Relaxed surfaces of Ni26ZnPt50Ru (P3)

Miller indices refer to the conventional cell with roughly a = 9.8 Å, c = 13.1 Å. A slab's termination, or an adsorbate's site, needn't be the most stable one. Unless it was free, the lattice is the bulk crystal's, which may come from another functional.

A (0001) slab (26 Ni, 50 Pt, 1 Ru and 1 Zn atoms, net moment 1.9 μB), relaxed in r2SCAN with the first 26 atoms held:
78
Lattice="9.848 0 0 -4.924 8.5286 0 0 0 25.193" pbc="T T F"
Pt 1.518 0.43 11.325
Pt 8.717 1.1 11.325
Pt 6.052 1.741 11.331
Pt 3.406 2.416 11.331
Pt 0.764 3.093 11.324
Pt -1.864 3.726 11.324
Pt 5.314 4.371 11.331
Pt 2.63 5.052 11.324
Ru 0 5.686 11.336
Pt -2.627 6.32 11.324
Pt 4.537 6.999 11.325
Pt 1.863 7.644 11.324
Pt -0.766 8.28 11.324
Pt -0.378 4.159 13.732
Pt 1.511 6.122 13.732
Pt -1.134 6.776 13.732
Pt 5.681 0.224 13.762
Pt 3.03 0.876 13.757
Pt 0.38 1.532 13.752
Pt 7.574 2.186 13.757
Pt 4.924 2.843 13.771
Pt 2.277 3.497 13.762
Pt 6.814 4.808 13.762
Pt 4.168 5.467 13.757
Pt -3.787 7.434 13.752
Pt 3.408 8.092 13.752
Pt 5.679 0.218 7.246
Pt 3.03 0.875 7.248
Pt 0.381 1.532 7.244
Pt 7.575 2.187 7.248
Pt 2.273 3.501 7.246
Pt -0.377 4.155 7.236
Pt 6.82 4.809 7.246
Pt 4.167 5.467 7.248
Pt 1.514 6.124 7.236
Pt -1.137 6.778 7.236
Pt -3.788 7.433 7.244
Pt 3.407 8.093 7.244
Pt 4.924 2.843 7.256
Ni 0 0 9.282
Ni 7.187 0.649 9.287
Ni 4.542 1.3 9.291
Ni 1.893 1.98 9.287
Ni -0.748 2.631 9.279
Ni 6.451 3.284 9.291
Ni 3.779 3.945 9.291
Ni 1.108 4.627 9.302
Ni -1.471 5.256 9.302
Ni 5.692 5.9 9.287
Ni 3.019 6.565 9.279
Ni 0.363 7.174 9.302
Ni -2.271 7.861 9.279
Ni 0 0 15.799
Ni 7.197 0.648 15.804
Ni 4.539 1.304 15.808
Ni 1.886 1.972 15.804
Ni -0.756 2.641 15.791
Ni 6.449 3.279 15.808
Ni 3.784 3.946 15.808
Ni 1.072 4.652 15.801
Ni -1.431 5.275 15.801
Ni 5.688 5.909 15.804
Ni 3.015 6.553 15.791
Ni 0.359 7.131 15.801
Ni -2.259 7.863 15.791
Pt 1.524 0.428 17.83
Pt 8.716 1.106 17.83
Pt 6.057 1.736 17.834
Pt 3.399 2.415 17.834
Pt 0.74 3.082 17.827
Pt -1.883 3.744 17.828
Pt 5.316 4.378 17.834
Pt 2.623 5.026 17.828
Pt -2.625 6.346 17.827
Pt 4.532 6.995 17.83
Pt 1.884 7.629 17.827
Pt -0.74 8.287 17.828
Zn 0 5.686 17.975

A (0001) slab (26 Ni, 50 Pt, 1 Ru and 1 Zn atoms, net moment 1.4 μB), relaxed in r2SCAN with the first 26 atoms held:
78
Lattice="9.848 0 0 -4.924 8.5286 0 0 0 25.088" pbc="T T F"
Pt 1.526 0.421 11.337
Pt 8.72 1.111 11.337
Pt 6.051 1.732 11.336
Pt 3.398 2.422 11.336
Pt 0.75 3.094 11.327
Pt -1.872 3.742 11.331
Pt 5.323 4.375 11.336
Pt 2.619 5.037 11.331
Pt -2.619 6.332 11.327
Pt 4.526 6.996 11.337
Pt 1.869 7.631 11.327
Pt -0.748 8.279 11.331
Zn 0 5.686 11.461
Pt 5.678 0.217 13.765
Pt 3.029 0.875 13.762
Pt 0.381 1.531 13.759
Pt 7.576 2.186 13.762
Pt 4.924 2.843 13.767
Pt 2.272 3.503 13.765
Pt -0.377 4.152 13.752
Pt 6.821 4.809 13.765
Pt 4.167 5.468 13.762
Pt 1.517 6.126 13.752
Pt -1.139 6.779 13.752
Pt -3.788 7.433 13.759
Pt 3.407 8.093 13.759
Pt -0.379 4.153 7.24
Pt 1.517 6.124 7.24
Pt -1.138 6.781 7.24
Pt 5.682 0.225 7.263
Pt 3.029 0.877 7.259
Pt 0.379 1.531 7.255
Pt 7.574 2.184 7.259
Pt 4.924 2.843 7.27
Pt 2.278 3.496 7.263
Pt 6.813 4.808 7.263
Pt 4.169 5.467 7.259
Pt -3.788 7.435 7.255
Pt 3.409 8.091 7.255
Ni 0 0 9.299
Ni 7.196 0.647 9.302
Ni 4.536 1.303 9.305
Ni 1.886 1.973 9.302
Ni -0.754 2.636 9.289
Ni 6.452 3.277 9.305
Ni 3.784 3.949 9.305
Ni 1.08 4.649 9.289
Ni -1.438 5.269 9.289
Ni 5.69 5.908 9.302
Ni 3.018 6.558 9.289
Ni 0.358 7.139 9.289
Ni -2.264 7.863 9.289
Ni 0 0 15.809
Ni 7.189 0.649 15.812
Ni 4.542 1.303 15.814
Ni 1.892 1.978 15.812
Ni -0.753 2.625 15.81
Ni 6.449 3.282 15.814
Ni 3.782 3.944 15.814
Ni 1.106 4.627 15.82
Ni -1.47 5.258 15.82
Ni 5.691 5.901 15.812
Ni 3.027 6.564 15.81
Ni 0.364 7.173 15.82
Ni -2.274 7.868 15.81
Pt 1.52 0.425 17.847
Pt 8.719 1.104 17.847
Pt 0.756 3.088 17.849
Pt -1.872 3.73 17.849
Pt 2.63 5.042 17.849
Ru 0 5.686 17.814
Pt -2.627 6.33 17.849
Pt 4.532 6.999 17.847
Pt 1.872 7.639 17.849
Pt -0.758 8.285 17.849
Pt 6.051 1.737 17.85
Pt 3.403 2.42 17.85
Pt 5.318 4.372 17.85
